Relaxed crystal structures

Ni2Zn11 (I-43m), relaxed in PBEsol:
{"group": "I-43m", "cell": {"a": 8.781}, "sites": [["Ni", "8c", 0.1718, 0.1718, 0.1718], ["Zn", "8c", 0.3951, 0.3951, 0.3951], ["Zn", "12e", 0.3552, 0, 0], ["Zn", "24g", 0.1929, 0.1929, 0.456]]}
